Relaxed crystal structures

YAl3 (P63/mmc), relaxed in LDA:
{"group": "P6_3/mmc", "cell": {"a": 6.15, "c": 4.557}, "sites": [["Y", "2c", "1/3", "2/3", 0.25], ["Al", "6h", 0.852, 0.704, 0.25]]}

YSi3 (I4/mmm), relaxed in r2SCAN:
{"group": "I4/mmm", "cell": {"a": 7.213, "c": 10.859}, "sites": [["Y", "4e", 0, 0, 0.1705], ["Y", "4d", 0, 0.5, 0.25], ["Si", "8i", 0.3286, 0, 0], ["Si", "16m", 0.3131, 0.3131, 0.1103]]}

YBe3 (R-3m), relaxed in r2SCAN:
{"group": "R-3m", "cell": {"a": 4.907, "c": 23.254}, "sites": [["Y", "3a", 0, 0, 0], ["Y", "6c", 0, 0, 0.1433], ["Be", "3b", 0, 0, 0.5], ["Be", "6c", 0, 0, 0.3341], ["Be", "18h", 0.4972, 0.5028, 0.077]]}

YAl3 (P63/mmc), relaxed in r2SCAN:
{"group": "P6_3/mmc", "cell": {"a": 6.113, "c": 9.522}, "sites": [["Y", "2a", 0, 0, 0], ["Y", "2c", "1/3", "2/3", 0.25], ["Al", "6g", 0.5, 0, 0], ["Al", "6h", 0.816, 0.632, 0.25]]}

YAl3 (R-3m), relaxed in r2SCAN:
{"group": "R-3m", "cell": {"a": 6.201, "c": 21.003}, "sites": [["Y", "3a", 0, 0, 0], ["Y", "6c", 0, 0, 0.2172], ["Al", "9e", 0.5, 0, 0], ["Al", "18h", 0.4781, 0.5219, 0.2233]]}

YZn3 (Pnma), relaxed in r2SCAN:
{"group": "Pnma", "cell": {"a": 6.653, "b": 4.337, "c": 9.997}, "sites": [["Y", "4c", 0.2805, 0.25, 0.3399], ["Zn", "4c", 0.2239, 0.25, 0.0446], ["Zn", "4c", 0.9149, 0.25, 0.8539], ["Zn", "4c", 0.5376, 0.25, 0.8935]]}

YAl3 (Pm-3m), relaxed in LDA:
{"group": "Pm-3m", "cell": {"a": 4.184}, "sites": [["Y", "1a", 0, 0, 0], ["Al", "3c", 0, 0.5, 0.5]]}
